Relaxed structures from a DFT study of a free-standing (011) film of 8 cation layers cut from polar orthorhombic (Pca21) ZrO2; polar axis c, bare, faces named by its polarization as cut

They can include metastable forms, forms that only their symmetry keeps from distorting, and reference structures, such as a clean host or a free molecule. Many lattices were held, and may come from another functional. Learned potentials proposed many of the starting structures, and made any amorphous part.

A film (32 O and 16 Zr atoms), relaxed in r2SCAN+rVV10:
48
Lattice="5.2732 0 0 0 7.1749 0 0 0 27.1" pbc="T T F"
O 2.471 1.574 7.022
O 2.471 5.162 7.022
O 0.014 1.574 7.083
O 0.014 5.162 7.083
Zr 1.325 3.367 7.42
Zr 1.325 6.955 7.42
Zr 3.9 1.574 8.55
Zr 3.9 5.161 8.55
O 2.76 3.368 8.833
O 2.76 6.955 8.833
O 0.026 3.368 8.97
O 0.026 6.955 8.97
O 4.253 1.574 10.707
O 4.253 5.162 10.707
O 1.519 1.575 10.841
O 1.519 5.162 10.841
Zr 0.481 3.368 11.062
Zr 0.481 6.956 11.062
Zr 3.012 1.576 12.342
Zr 3.012 5.163 12.342
O 1.965 3.369 12.57
O 1.965 6.956 12.57
O 4.504 3.367 12.67
O 4.504 6.954 12.67
O 3.511 1.574 14.43
O 3.511 5.162 14.43
O 0.777 1.572 14.529
O 0.777 5.16 14.529
Zr 5.002 3.365 14.758
Zr 5.002 6.953 14.758
Zr 2.259 1.573 16.036
Zr 2.259 5.161 16.036
O 1.22 3.366 16.258
O 1.22 6.954 16.258
O 3.758 3.366 16.392
O 3.758 6.953 16.392
O 2.706 1.572 18.129
O 2.706 5.16 18.129
O 5.244 1.572 18.266
O 5.244 5.159 18.266
Zr 4.103 3.366 18.55
Zr 4.103 6.953 18.55
Zr 1.405 1.572 19.679
Zr 1.405 5.159 19.679
O 2.714 3.365 20.016
O 2.714 6.953 20.016
O 0.257 3.365 20.078
O 0.257 6.953 20.078
